Relaxed structures from a DFT study of the CsCl-type RuAl(110) / 7.9 C atoms per nm² / CsCl-type RuAl(110) junction

They can include metastable forms and reference structures, such as a clean host or a free molecule. Learned potentials proposed many of the starting structures, and made any amorphous part.

The stack (Al54C5Ru54), relaxed in r2SCAN under constraints:
113
Lattice="7.3069 0 0 2.4356 8.6113 0 0 0 35" pbc="T T F"
Ru 3.653 0 6.5
Al 6.089 0.861 6.5
Ru 1.218 1.722 6.5
Al 3.653 2.583 6.5
Ru 6.089 3.445 6.5
Al 1.218 4.306 6.5
Ru 3.653 5.167 6.5
Al 6.089 6.028 6.5
Ru 8.525 6.889 6.5
Al 3.653 7.75 6.5
Ru 0 0 8.609
Al 2.436 0.861 8.609
Ru 4.871 1.722 8.609
Al 7.307 2.583 8.609
Ru 2.436 3.445 8.609
Al 4.871 4.306 8.609
Ru 7.307 5.167 8.609
Al 2.436 6.028 8.609
Ru 4.871 6.889 8.609
Al 7.307 7.75 8.609
Ru 3.651 0.002 10.707
Al 6.082 0.863 10.72
Ru 1.218 1.723 10.706
Al 3.661 2.575 10.713
Ru 6.089 3.439 10.709
Al 1.225 4.297 10.699
Ru 3.654 5.164 10.707
Al 6.092 6.024 10.703
Ru 8.521 6.886 10.705
Al 3.637 7.758 10.686
Ru 0.008 0.012 12.824
Al 2.437 0.868 12.824
Al 7.315 2.572 12.817
Ru 2.448 3.434 12.826
Al 4.877 4.31 12.802
Ru 7.316 5.135 12.808
Al 2.426 6.023 12.813
Ru 4.84 6.913 12.777
Al 7.325 7.775 12.791
Ru 4.884 1.738 12.869
Al 6.194 6.25 14.656
Al 1.269 4.283 14.843
Al 6.027 0.759 14.898
Al 3.614 2.593 14.909
Al 3.617 7.719 14.888
Ru 3.546 0.069 15.044
Ru 3.697 5.12 15.006
Ru 8.55 6.842 14.995
Ru 1.131 1.708 15.075
Ru 6.1 3.497 15.142
C 5.431 5.123 16.055
C 2.62 1.22 16.548
C 6.964 2.053 16.564
Ru 4.892 6.751 17.043
Ru 4.831 1.643 17.064
Ru 2.225 3.288 17.126
Al 2.429 5.964 17.103
Al 7.309 7.72 17.054
Ru 2.466 8.599 17.089
Al 7.241 4.91 17.175
Al 4.541 4.047 17.398
C 2.063 0.455 17.635
C 7.515 2.739 17.711
Ru 1.136 1.609 19.14
Ru 8.365 6.716 19.119
Ru 5.904 8.53 19.09
Ru 6.128 3.314 19.161
Al 5.953 0.698 19.25
Al 3.598 2.473 19.325
Ru 3.545 5.085 19.281
Al 3.491 7.613 19.297
Al 1.225 4.187 19.419
Al 5.938 5.94 19.362
Al 7.208 7.628 21.33
Ru 9.643 8.518 21.346
Al 2.361 0.738 21.365
Ru 4.792 1.595 21.351
Al 7.221 2.468 21.39
Ru 2.36 3.306 21.407
Al 4.783 4.194 21.378
Ru 7.206 5.052 21.375
Al 2.316 5.933 21.382
Ru 4.762 6.794 21.385
Al 5.998 0.747 23.477
Ru 1.128 1.605 23.483
Al 3.572 2.46 23.488
Ru 5.996 3.329 23.486
Al 8.43 4.195 23.484
Ru 3.559 5.054 23.481
Al 5.994 5.913 23.48
Ru 8.424 6.783 23.478
Al 3.547 7.642 23.478
Ru 5.997 8.492 23.48
Al 2.341 0.747 25.577
Ru 4.777 1.608 25.577
Al 7.213 2.469 25.577
Ru 2.341 3.33 25.577
Al 4.777 4.191 25.577
Ru 7.213 5.052 25.577
Al 2.341 5.913 25.577
Ru 4.777 6.774 25.577
Al 7.213 7.636 25.577
Ru 9.648 8.497 25.577
Al 5.995 0.747 27.687
Ru 1.124 1.608 27.687
Al 3.559 2.469 27.687
Ru 5.995 3.33 27.687
Al 8.43 4.191 27.687
Ru 3.559 5.052 27.687
Al 5.995 5.913 27.687
Ru 8.43 6.774 27.687
Al 3.559 7.636 27.687
Ru 5.995 8.497 27.687

The stack (Al49C5Ru49), relaxed in r2SCAN under constraints:
103
Lattice="7.3069 0 0 2.4356 8.6113 0 0 0 35" pbc="T T F"
Ru 3.653 0 6.5
Al 6.089 0.861 6.5
Ru 1.218 1.722 6.5
Al 3.653 2.583 6.5
Ru 6.089 3.445 6.5
Al 1.218 4.306 6.5
Ru 3.653 5.167 6.5
Al 6.089 6.028 6.5
Ru 8.525 6.889 6.5
Al 3.653 7.75 6.5
Ru 0 0 8.609
Al 2.436 0.861 8.609
Ru 4.871 1.722 8.609
Al 7.307 2.583 8.609
Ru 2.436 3.445 8.609
Al 4.871 4.306 8.609
Ru 7.307 5.167 8.609
Al 2.436 6.028 8.609
Ru 4.871 6.889 8.609
Al 7.307 7.75 8.609
Al 6.08 0.854 10.711
Ru 1.184 1.725 10.685
Al 3.634 2.594 10.697
Ru 6.08 3.442 10.723
Al 1.22 4.304 10.727
Ru 3.668 5.169 10.713
Al 6.101 6.024 10.716
Ru 8.544 6.885 10.691
Al 3.669 7.749 10.704
Ru 6.094 8.604 10.71
Al 2.396 0.939 12.667
Al 7.341 7.696 12.735
Ru 4.828 1.714 12.848
Al 7.318 2.568 12.797
Al 4.874 4.325 12.83
Al 2.414 5.967 12.767
Ru 2.449 3.436 12.88
Ru 7.299 5.167 12.863
Ru 2.498 8.555 12.897
Ru 4.872 6.961 12.964
C 3.398 7.371 14.397
Al 5.903 0.688 14.713
Al 1.278 4.32 14.923
Al 5.801 8.561 14.907
Ru 1.269 1.662 15.044
Al 3.686 2.726 14.979
Ru 6.179 3.387 14.988
Ru 3.718 5.328 15.03
Al 6.214 5.955 14.979
Ru 8.682 6.89 15.014
C 3.781 8.155 15.541
C 6.778 1.799 16.042
C 2.276 5.743 16.591
Ru 4.897 7.125 16.986
Ru 0.127 0.089 17.052
Ru 5.099 1.859 17.108
Ru 2.621 3.68 17.099
Al 5.067 4.487 17.121
Ru 7.505 5.385 17.093
Al 7.366 7.904 17.149
Al 2.59 1.123 17.285
Al 7.59 2.944 17.415
C 2.806 6.547 17.665
Ru 3.787 5.448 19.139
Ru 8.76 7.093 19.146
Ru 3.839 0.205 19.244
Al 6.242 1.083 19.334
Ru 1.383 1.923 19.319
Al 3.795 2.821 19.273
Ru 6.198 3.689 19.284
Al 1.368 4.514 19.317
Al 6.27 6.245 19.252
Al 3.867 8.007 19.32
Ru 0.158 0.21 21.387
Al 2.612 1.067 21.396
Ru 5.025 1.947 21.387
Al 7.456 2.811 21.395
Ru 2.602 3.671 21.377
Al 5.024 4.535 21.394
Ru 7.471 5.405 21.372
Al 2.599 6.246 21.36
Ru 5.037 7.096 21.375
Al 7.468 7.97 21.379
Ru 3.815 0.221 23.478
Al 6.25 1.082 23.478
Ru 1.379 1.943 23.478
Al 3.815 2.805 23.478
Ru 6.25 3.666 23.478
Al 1.379 4.527 23.478
Ru 3.815 5.388 23.478
Al 6.25 6.249 23.478
Ru 8.686 7.11 23.478
Al 3.815 7.971 23.478
Ru 0.161 0.221 25.588
Al 2.597 1.082 25.588
Ru 5.032 1.943 25.588
Al 7.468 2.805 25.588
Ru 2.597 3.666 25.588
Al 5.032 4.527 25.588
Ru 7.468 5.388 25.588
Al 2.597 6.249 25.588
Ru 5.032 7.11 25.588
Al 7.468 7.971 25.588

The stack (Al54C5Ru54), relaxed in r2SCAN under constraints:
113
Lattice="7.3069 0 0 2.4356 8.6113 0 0 0 35" pbc="T T F"
Ru 3.653 0 6.5
Al 6.089 0.861 6.5
Ru 1.218 1.722 6.5
Al 3.653 2.583 6.5
Ru 6.089 3.445 6.5
Al 1.218 4.306 6.5
Ru 3.653 5.167 6.5
Al 6.089 6.028 6.5
Ru 8.525 6.889 6.5
Al 3.653 7.75 6.5
Ru 0 0 8.609
Al 2.436 0.861 8.609
Ru 4.871 1.722 8.609
Al 7.307 2.583 8.609
Ru 2.436 3.445 8.609
Al 4.871 4.306 8.609
Ru 7.307 5.167 8.609
Al 2.436 6.028 8.609
Ru 4.871 6.889 8.609
Al 7.307 7.75 8.609
Al 6.109 0.852 10.687
Ru 1.22 1.727 10.703
Al 3.659 2.581 10.684
Ru 6.088 3.442 10.706
Al 8.503 4.327 10.694
Ru 3.65 5.172 10.714
Al 6.089 6.029 10.724
Ru 8.524 6.895 10.719
Al 3.658 7.752 10.719
Ru 6.097 8.605 10.709
Ru 7.301 0.011 12.839
Al 2.424 0.831 12.787
Ru 4.905 1.692 12.773
Al 7.311 2.59 12.81
Ru 2.427 3.461 12.756
Al 4.879 4.304 12.795
Al 2.418 6.05 12.834
Al 7.307 7.726 12.849
Ru 7.292 5.159 12.865
Ru 4.852 6.881 12.86
Al 3.553 2.456 14.613
Al 1.311 4.316 14.807
Al 6.05 0.808 14.884
Al 6.097 6.113 14.919
Al 3.61 7.759 14.9
Ru 3.605 0.06 15.047
Ru 1.197 1.773 15.064
Ru 6.159 3.457 15.088
Ru 3.738 5.115 15.057
Ru 8.533 6.85 15.094
C 4.332 3.51 16.049
C 2.22 0.623 16.546
C 7.132 2.278 16.568
Ru 0.081 0.255 17.089
Ru 4.919 1.949 17.089
Ru 2.464 3.505 17.138
Al 7.549 5.161 17.138
Ru 4.926 7.183 17.114
Al 7.418 7.929 17.11
Al 2.638 6.222 17.173
Al 4.991 4.738 17.393
C 2.77 1.369 17.648
C 7.733 2.996 17.662
Ru 3.712 0.287 19.125
Ru 1.363 1.936 19.128
Ru 6.363 3.646 19.119
Ru 8.597 7.042 19.165
Al 6.198 1.018 19.296
Ru 3.784 5.394 19.316
Al 6.174 6.313 19.338
Al 3.719 7.947 19.298
Al 3.853 2.856 19.362
Al 1.46 4.514 19.442
Ru 0.151 0.244 21.366
Al 2.599 1.074 21.386
Ru 5.036 1.946 21.369
Al 7.46 2.807 21.394
Ru 2.598 3.64 21.434
Al 5.026 4.532 21.401
Ru 7.434 5.384 21.376
Al 2.553 6.265 21.404
Ru 5.006 7.135 21.392
Al 7.45 7.97 21.362
Ru 3.802 0.218 23.497
Al 6.235 1.081 23.492
Ru 1.363 1.941 23.502
Al 3.812 2.792 23.509
Ru 6.234 3.661 23.503
Al 1.352 4.532 23.498
Ru 3.793 5.385 23.5
Al 6.229 6.248 23.493
Ru 8.662 7.115 23.495
Al 3.791 7.972 23.497
Ru 0.144 0.221 25.594
Al 2.579 1.082 25.594
Ru 5.015 1.943 25.594
Al 7.451 2.804 25.594
Ru 2.579 3.665 25.594
Al 5.015 4.526 25.594
Ru 7.451 5.387 25.594
Al 2.579 6.249 25.594
Ru 5.015 7.11 25.594
Al 7.451 7.971 25.594
Ru 3.797 0.221 27.704
Al 6.233 1.082 27.704
Ru 1.361 1.943 27.704
Al 3.797 2.804 27.704
Ru 6.233 3.665 27.704
Al 1.361 4.526 27.704
Ru 3.797 5.387 27.704
Al 6.233 6.249 27.704
Ru 8.668 7.11 27.704
Al 3.797 7.971 27.704

The stack (Al54C5Ru54), relaxed in r2SCAN under constraints:
113
Lattice="7.3069 0 0 2.4356 8.6113 0 0 0 35" pbc="T T F"
Ru 3.653 0 6.5
Al 6.089 0.861 6.5
Ru 1.218 1.722 6.5
Al 3.653 2.583 6.5
Ru 6.089 3.445 6.5
Al 1.218 4.306 6.5
Ru 3.653 5.167 6.5
Al 6.089 6.028 6.5
Ru 8.525 6.889 6.5
Al 3.653 7.75 6.5
Ru 0 0 8.609
Al 2.436 0.861 8.609
Ru 4.871 1.722 8.609
Al 7.307 2.583 8.609
Ru 2.436 3.445 8.609
Al 4.871 4.306 8.609
Ru 7.307 5.167 8.609
Al 2.436 6.028 8.609
Ru 4.871 6.889 8.609
Al 7.307 7.75 8.609
Ru 3.659 0 10.699
Al 6.085 0.865 10.703
Ru 1.212 1.723 10.701
Al 3.651 2.587 10.693
Ru 6.086 3.447 10.712
Al 8.524 4.308 10.72
Ru 3.654 5.169 10.713
Al 6.101 6.025 10.712
Ru 8.532 6.89 10.713
Al 3.658 7.751 10.693
Al 2.435 0.854 12.788
Ru 4.862 1.729 12.809
Al 7.305 2.584 12.799
Ru 2.452 3.417 12.819
Al 4.868 4.318 12.839
Al 2.423 6.009 12.842
Ru 4.856 6.894 12.798
Al 7.299 7.725 12.811
Ru 2.434 8.605 12.799
Ru 7.295 5.154 12.857
Al 5.979 0.734 14.771
Al 1.33 4.305 14.828
Al 3.569 7.666 14.816
Al 3.698 2.633 14.917
Al 6.043 6.09 14.863
Ru 3.591 0.058 14.975
Ru 1.196 1.763 15.015
Ru 3.691 5.179 15.019
Ru 6.2 3.439 15.084
Ru 8.479 6.847 15.093
C 2.042 0.3 16.249
C 6.892 1.991 16.177
Ru 7.361 0.225 17.058
Ru 4.986 1.917 17.141
Al 4.86 4.462 17.108
Al 7.411 5.177 17.07
Al 2.598 6.158 17.148
Ru 4.94 7.058 17.098
Al 7.389 7.936 17.103
Ru 2.399 3.554 17.17
C 2.231 0.622 17.617
C 3.093 1.699 17.934
C 7.994 3.393 18.072
Ru 6.407 3.696 19.097
Ru 3.779 0.265 19.237
Ru 1.403 1.952 19.241
Ru 3.868 5.374 19.245
Ru 8.645 7.119 19.177
Al 6.239 1.063 19.323
Al 3.76 7.902 19.348
Al 3.914 2.892 19.435
Al 6.225 6.29 19.359
Al 1.528 4.662 19.527
Ru 0.199 0.272 21.384
Ru 5.085 1.972 21.4
Al 7.499 2.843 21.444
Al 5.058 4.566 21.43
Ru 7.473 5.422 21.416
Al 2.62 6.289 21.42
Ru 5.056 7.146 21.409
Al 7.502 7.997 21.404
Al 2.645 1.099 21.463
Ru 2.637 3.667 21.463
Ru 3.849 0.242 23.536
Al 6.285 1.104 23.527
Ru 1.407 1.97 23.545
Al 3.859 2.819 23.544
Ru 6.278 3.689 23.533
Al 1.398 4.559 23.535
Ru 3.836 5.411 23.533
Al 6.267 6.277 23.534
Ru 8.71 7.138 23.524
Al 3.837 7.997 23.524
Ru 0.188 0.246 25.63
Al 2.624 1.107 25.63
Ru 5.06 1.968 25.63
Al 7.495 2.829 25.63
Ru 2.624 3.69 25.63
Al 5.06 4.552 25.63
Ru 7.495 5.413 25.63
Al 2.624 6.274 25.63
Ru 5.06 7.135 25.63
Al 7.495 7.996 25.63
Ru 3.842 0.246 27.739
Al 6.277 1.107 27.739
Ru 1.406 1.968 27.739
Al 3.842 2.829 27.739
Ru 6.277 3.69 27.739
Al 1.406 4.552 27.739
Ru 3.842 5.413 27.739
Al 6.277 6.274 27.739
Ru 8.713 7.135 27.739
Al 3.842 7.996 27.739

The stack (Al50C5Ru50), relaxed in r2SCAN under constraints:
105
Lattice="7.3069 0 0 2.4356 8.6113 0 0 0 35" pbc="T T F"
Ru 3.653 0 6.5
Al 6.089 0.861 6.5
Ru 1.218 1.722 6.5
Al 3.653 2.583 6.5
Ru 6.089 3.445 6.5
Al 1.218 4.306 6.5
Ru 3.653 5.167 6.5
Al 6.089 6.028 6.5
Ru 8.525 6.889 6.5
Al 3.653 7.75 6.5
Ru 0 0 8.609
Al 2.436 0.861 8.609
Ru 4.871 1.722 8.609
Al 7.307 2.583 8.609
Ru 2.436 3.445 8.609
Al 4.871 4.306 8.609
Ru 7.307 5.167 8.609
Al 2.436 6.028 8.609
Ru 4.871 6.889 8.609
Al 7.307 7.75 8.609
Al 6.086 0.857 10.675
Ru 1.216 1.72 10.738
Al 3.651 2.579 10.675
Ru 6.087 3.442 10.738
Al 8.522 4.301 10.675
Ru 3.652 5.164 10.738
Al 6.086 6.024 10.675
Ru 8.523 6.886 10.738
Al 3.651 7.746 10.675
Ru 6.087 8.609 10.738
Ru 0.006 0.008 12.789
Ru 4.878 1.73 12.789
Ru 2.442 3.453 12.789
Ru 7.313 5.175 12.789
Ru 4.878 6.897 12.789
Al 2.441 0.869 12.861
Al 7.313 2.591 12.861
Al 4.877 4.313 12.86
Al 2.441 6.036 12.861
Al 7.313 7.758 12.861
Al 6.09 0.862 14.743
Al 3.654 2.584 14.743
Al 1.218 4.306 14.743
Al 6.09 6.028 14.743
Al 3.654 7.75 14.743
Ru 1.198 1.694 15.135
Ru 6.07 3.417 15.135
Ru 3.634 5.139 15.135
Ru 8.505 6.861 15.135
Ru 6.069 8.583 15.135
C 4.755 1.557 16.147
C 2.32 3.28 16.147
C 7.191 5.002 16.147
C 4.755 6.725 16.147
C 9.626 8.447 16.147
Ru 5.524 0.061 17.383
Ru 3.088 1.784 17.383
Ru 7.959 3.506 17.383
Ru 5.524 5.228 17.383
Ru 3.088 6.95 17.383
Al 0.673 0.951 17.673
Al 5.544 2.673 17.673
Al 3.108 4.395 17.673
Al 7.98 6.117 17.673
Al 5.544 7.84 17.673
Ru 1.875 0.067 19.636
Ru 6.746 1.79 19.636
Ru 4.311 3.512 19.636
Ru 1.875 5.234 19.636
Ru 6.746 6.956 19.636
Al 4.312 0.931 19.689
Al 1.877 2.653 19.689
Al 6.748 4.375 19.689
Al 4.312 6.097 19.689
Al 9.184 7.82 19.689
Ru 5.525 0.062 21.77
Al 0.652 0.922 21.769
Ru 3.089 1.784 21.77
Al 5.524 2.644 21.769
Ru 7.961 3.507 21.77
Al 3.088 4.366 21.769
Ru 5.525 5.229 21.77
Al 7.959 6.089 21.769
Ru 3.089 6.951 21.77
Al 5.524 7.811 21.769
Ru 1.869 0.059 23.867
Al 4.305 0.92 23.867
Ru 6.74 1.781 23.867
Al 1.869 2.642 23.867
Ru 4.305 3.503 23.867
Al 6.74 4.365 23.867
Ru 1.869 5.226 23.867
Al 4.305 6.087 23.867
Ru 6.74 6.948 23.867
Al 9.176 7.809 23.867
Ru 5.522 0.059 25.976
Al 0.651 0.92 25.976
Ru 3.087 1.781 25.976
Al 5.522 2.642 25.976
Ru 7.958 3.503 25.976
Al 3.087 4.365 25.976
Ru 5.522 5.226 25.976
Al 7.958 6.087 25.976
Ru 3.087 6.948 25.976
Al 5.522 7.809 25.976

One of the parted halves (Al29C3Ru29), relaxed in r2SCAN with the first 20 atoms held:
61
Lattice="7.3069 0 0 2.4356 8.6113 0 0 0 35" pbc="T T F"
Ru 0.034 0.068 25.554
Al 2.469 0.929 25.554
Ru 4.905 1.79 25.554
Al 7.341 2.651 25.554
Ru 2.469 3.512 25.554
Al 4.905 4.374 25.554
Ru 7.341 5.235 25.554
Al 2.469 6.096 25.554
Ru 4.905 6.957 25.554
Al 7.341 7.818 25.554
Ru 3.687 0.068 27.664
Al 6.123 0.929 27.664
Ru 1.252 1.79 27.664
Al 3.687 2.651 27.664
Ru 6.123 3.512 27.664
Al 1.252 4.374 27.664
Ru 3.687 5.235 27.664
Al 6.123 6.096 27.664
Ru 8.559 6.957 27.664
Al 3.687 7.818 27.664
Al 7.454 7.836 17.038
C 3.236 0.347 17.071
Al 4.702 4.374 17.114
Al 7.364 5.111 17.111
Al 2.602 6.13 17.111
Ru 7.323 0.107 17.199
Ru 2.375 3.516 17.192
Ru 5.021 6.989 17.156
Ru 4.919 1.766 17.254
C 2.694 1.509 17.609
C 6.858 1.93 17.808
Ru 6.256 3.511 19
Ru 1.217 1.792 19.065
Ru 3.608 0.118 19.179
Ru 3.719 5.237 19.232
Ru 8.514 6.912 19.166
Al 3.729 2.729 19.317
Al 1.348 4.362 19.345
Al 6.085 6.137 19.311
Al 3.641 7.778 19.26
Al 6.05 0.795 19.402
Al 2.456 0.938 21.335
Al 7.331 2.666 21.335
Al 4.934 4.375 21.321
Ru 7.342 5.225 21.319
Al 2.463 6.099 21.332
Ru 4.899 6.98 21.349
Ru 0.05 0.083 21.364
Ru 4.891 1.79 21.357
Ru 2.481 3.495 21.378
Al 7.342 7.799 21.353
Ru 3.689 5.231 23.444
Al 6.13 6.094 23.449
Ru 3.69 0.07 23.452
Al 6.121 0.933 23.464
Ru 1.246 1.793 23.453
Al 3.69 2.646 23.478
Ru 6.116 3.512 23.452
Al 1.239 4.381 23.459
Ru 8.568 6.961 23.453
Al 3.696 7.816 23.472

One of the parted halves (Al29C3Ru29), relaxed in r2SCAN with the first 20 atoms held:
61
Lattice="7.3069 0 0 2.4356 8.6113 0 0 0 35" pbc="T T F"
Ru 3.653 0 6.5
Al 6.089 0.861 6.5
Ru 1.218 1.722 6.5
Al 3.653 2.583 6.5
Ru 6.089 3.445 6.5
Al 1.218 4.306 6.5
Ru 3.653 5.167 6.5
Al 6.089 6.028 6.5
Ru 8.525 6.889 6.5
Al 3.653 7.75 6.5
Ru 0 0 8.609
Al 2.436 0.861 8.609
Ru 4.871 1.722 8.609
Al 7.307 2.583 8.609
Ru 2.436 3.445 8.609
Al 4.871 4.306 8.609
Ru 7.307 5.167 8.609
Al 2.436 6.028 8.609
Ru 4.871 6.889 8.609
Al 7.307 7.75 8.609
Ru 3.656 0.001 10.712
Al 6.086 0.863 10.7
Ru 1.212 1.723 10.711
Al 3.655 2.577 10.686
Ru 6.081 3.442 10.712
Al 8.511 4.311 10.706
Ru 3.655 5.161 10.719
Al 6.095 6.025 10.715
Ru 8.533 6.891 10.711
Al 3.661 7.747 10.692
Ru 0.014 0.011 12.8
Al 2.42 0.866 12.83
Ru 4.856 1.719 12.808
Al 7.294 2.595 12.828
Ru 2.445 3.423 12.786
Al 4.898 4.303 12.844
Ru 7.307 5.153 12.845
Al 2.427 6.027 12.832
Ru 4.862 6.909 12.815
Al 7.306 7.727 12.811
Al 6.014 0.722 14.763
Al 3.692 2.655 14.847
Al 1.311 4.289 14.82
Ru 3.682 5.164 14.933
Al 6.048 6.065 14.852
Al 3.605 7.705 14.904
Ru 3.572 0.045 14.987
Ru 8.478 6.839 14.999
Ru 1.181 1.719 15.1
Ru 6.219 3.438 15.162
C 6.82 1.857 16.358
C 2.654 1.434 16.56
Ru 4.883 1.693 16.911
Ru 7.286 0.034 16.964
Ru 2.336 3.442 16.974
Ru 4.985 6.915 17.008
C 3.2 0.273 17.096
Al 4.664 4.3 17.05
Al 7.327 5.037 17.052
Al 2.566 6.056 17.054
Al 7.417 7.763 17.127

One of the parted halves (Al25C2Ru25), relaxed in r2SCAN with the first 20 atoms held:
52
Lattice="7.3069 0 0 2.4356 8.6113 0 0 0 35" pbc="T T F"
Ru 3.653 0 6.5
Al 6.089 0.861 6.5
Ru 1.218 1.722 6.5
Al 3.653 2.583 6.5
Ru 6.089 3.445 6.5
Al 1.218 4.306 6.5
Ru 3.653 5.167 6.5
Al 6.089 6.028 6.5
Ru 8.525 6.889 6.5
Al 3.653 7.75 6.5
Ru 0 0 8.609
Al 2.436 0.861 8.609
Ru 4.871 1.722 8.609
Al 7.307 2.583 8.609
Ru 2.436 3.445 8.609
Al 4.871 4.306 8.609
Ru 7.307 5.167 8.609
Al 2.436 6.028 8.609
Ru 4.871 6.889 8.609
Al 7.307 7.75 8.609
Al 6.088 0.86 10.723
Ru 1.207 1.728 10.687
Al 3.654 2.578 10.721
Ru 6.084 3.441 10.707
Al 8.514 4.309 10.721
Ru 3.652 5.165 10.69
Al 6.096 6.022 10.721
Ru 8.527 6.89 10.707
Al 3.65 7.752 10.722
Ru 6.097 8.602 10.688
Al 2.433 0.858 12.705
Al 7.3 2.59 12.801
Ru 2.41 3.429 12.826
Al 4.828 4.313 12.78
Al 2.473 6.015 12.78
Ru 4.892 6.898 12.826
Al 7.309 7.739 12.802
Ru 7.298 0.011 12.851
Ru 4.876 1.706 12.851
Ru 7.304 5.164 12.854
Al 6.085 0.857 14.939
Al 3.655 2.605 14.925
Al 1.241 4.317 14.937
Ru 3.65 5.162 14.929
Al 6.059 6.009 14.938
Al 3.645 7.72 14.926
Ru 3.631 0.003 14.978
Ru 1.233 1.711 14.977
Ru 6.087 3.439 14.974
Ru 8.519 6.886 14.974
C 7.313 2.574 16.04
C 7.294 7.749 16.041

One of the parted halves (Al29C3Ru29), relaxed in r2SCAN with the first 20 atoms held:
61
Lattice="7.3069 0 0 2.4356 8.6113 0 0 0 35" pbc="T T F"
Ru 0.034 0.068 25.554
Al 2.469 0.929 25.554
Ru 4.905 1.79 25.554
Al 7.341 2.651 25.554
Ru 2.469 3.512 25.554
Al 4.905 4.374 25.554
Ru 7.341 5.235 25.554
Al 2.469 6.096 25.554
Ru 4.905 6.957 25.554
Al 7.341 7.818 25.554
Ru 3.687 0.068 27.664
Al 6.123 0.929 27.664
Ru 1.252 1.79 27.664
Al 3.687 2.651 27.664
Ru 6.123 3.512 27.664
Al 1.252 4.374 27.664
Ru 3.687 5.235 27.664
Al 6.123 6.096 27.664
Ru 8.559 6.957 27.664
Al 3.687 7.818 27.664
Al 7.45 7.832 17.037
C 3.232 0.342 17.069
Al 4.698 4.369 17.114
Al 7.36 5.107 17.111
Al 2.598 6.125 17.11
Ru 7.319 0.102 17.199
Ru 2.37 3.511 17.189
Ru 5.017 6.984 17.156
Ru 4.915 1.762 17.253
C 2.687 1.504 17.606
C 6.852 1.926 17.807
Ru 6.252 3.507 19
Ru 1.213 1.788 19.064
Ru 3.604 0.114 19.177
Ru 3.715 5.233 19.231
Ru 8.511 6.907 19.165
Al 3.724 2.724 19.316
Al 1.344 4.358 19.344
Al 6.081 6.133 19.311
Al 3.638 7.774 19.26
Al 6.046 0.79 19.401
Al 2.453 0.935 21.334
Al 7.328 2.663 21.335
Al 4.931 4.372 21.32
Ru 7.34 5.222 21.319
Al 2.46 6.096 21.332
Ru 4.896 6.978 21.349
Ru 0.047 0.08 21.363
Ru 4.889 1.788 21.356
Ru 2.479 3.492 21.378
Al 7.339 7.796 21.353
Ru 3.688 5.229 23.444
Al 6.128 6.093 23.448
Ru 3.689 0.069 23.452
Al 6.12 0.931 23.463
Ru 1.245 1.792 23.453
Al 3.689 2.645 23.477
Ru 6.115 3.51 23.451
Al 8.544 4.379 23.458
Ru 8.566 6.959 23.452
Al 3.694 7.815 23.472

One of the parted halves (Al29C3Ru29), relaxed in r2SCAN with the first 20 atoms held:
61
Lattice="7.3069 0 0 2.4356 8.6113 0 0 0 35" pbc="T T F"
Ru 3.653 0 6.5
Al 6.089 0.861 6.5
Ru 1.218 1.722 6.5
Al 3.653 2.583 6.5
Ru 6.089 3.445 6.5
Al 1.218 4.306 6.5
Ru 3.653 5.167 6.5
Al 6.089 6.028 6.5
Ru 8.525 6.889 6.5
Al 3.653 7.75 6.5
Ru 0 0 8.609
Al 2.436 0.861 8.609
Ru 4.871 1.722 8.609
Al 7.307 2.583 8.609
Ru 2.436 3.445 8.609
Al 4.871 4.306 8.609
Ru 7.307 5.167 8.609
Al 2.436 6.028 8.609
Ru 4.871 6.889 8.609
Al 7.307 7.75 8.609
Ru 3.656 0.002 10.712
Al 6.087 0.865 10.7
Ru 1.212 1.725 10.711
Al 3.656 2.578 10.686
Ru 6.082 3.444 10.712
Al 8.511 4.313 10.705
Ru 3.655 5.163 10.719
Al 6.096 6.026 10.715
Ru 8.534 6.893 10.711
Al 3.661 7.748 10.692
Ru 0.015 0.015 12.8
Al 2.421 0.869 12.829
Ru 4.857 1.722 12.807
Al 7.296 2.598 12.828
Ru 2.446 3.426 12.786
Al 4.9 4.306 12.843
Ru 7.308 5.156 12.844
Al 2.428 6.031 12.831
Ru 4.864 6.912 12.815
Al 7.307 7.731 12.811
Al 6.014 0.726 14.762
Al 3.694 2.66 14.847
Al 1.312 4.294 14.819
Ru 3.684 5.169 14.932
Al 6.05 6.068 14.853
Al 3.606 7.71 14.903
Ru 3.573 0.05 14.986
Ru 8.479 6.843 14.998
Ru 1.182 1.724 15.099
Ru 6.22 3.443 15.163
C 6.822 1.861 16.356
C 2.657 1.44 16.556
Ru 4.885 1.697 16.91
Ru 7.289 0.038 16.964
Ru 2.34 3.447 16.973
Al 4.667 4.305 17.049
Ru 4.987 6.92 17.007
C 3.201 0.278 17.094
Al 7.329 5.043 17.052
Al 2.567 6.061 17.053
Al 7.419 7.768 17.126

One of the parted halves (Al25C2Ru25), relaxed in r2SCAN with the first 20 atoms held:
52
Lattice="7.3069 0 0 2.4356 8.6113 0 0 0 35" pbc="T T F"
Ru 0.034 0.068 25.554
Al 2.469 0.929 25.554
Ru 4.905 1.79 25.554
Al 7.341 2.651 25.554
Ru 2.469 3.512 25.554
Al 4.905 4.374 25.554
Ru 7.341 5.235 25.554
Al 2.469 6.096 25.554
Ru 4.905 6.957 25.554
Al 7.341 7.818 25.554
Ru 3.687 0.068 27.664
Al 6.123 0.929 27.664
Ru 1.252 1.79 27.664
Al 3.687 2.651 27.664
Ru 6.123 3.512 27.664
Al 1.252 4.374 27.664
Ru 3.687 5.235 27.664
Al 6.123 6.096 27.664
Ru 8.559 6.957 27.664
Al 3.687 7.818 27.664
C 2.462 0.936 18.124
C 4.909 4.361 18.124
Ru 3.685 0.068 19.19
Al 6.118 0.902 19.24
Ru 1.233 1.796 19.188
Al 3.687 2.65 19.226
Ru 6.14 3.504 19.188
Al 1.255 4.398 19.24
Ru 3.688 5.232 19.19
Al 6.149 6.11 19.229
Ru 8.558 6.956 19.236
Al 3.66 7.801 19.228
Ru 0.057 0.079 21.338
Ru 4.897 1.803 21.314
Ru 2.477 3.498 21.314
Ru 7.317 5.222 21.338
Ru 4.905 6.956 21.311
Al 2.473 0.919 21.363
Al 4.901 4.382 21.363
Al 2.429 6.105 21.384
Al 7.381 7.807 21.384
Al 7.34 2.65 21.46
Al 6.121 0.932 23.442
Al 3.687 2.651 23.442
Al 1.253 4.369 23.442
Al 6.114 6.1 23.443
Al 3.696 7.813 23.443
Ru 3.691 0.069 23.457
Ru 1.261 1.782 23.476
Ru 6.113 3.52 23.476
Ru 3.684 5.232 23.457
Ru 8.558 6.956 23.474
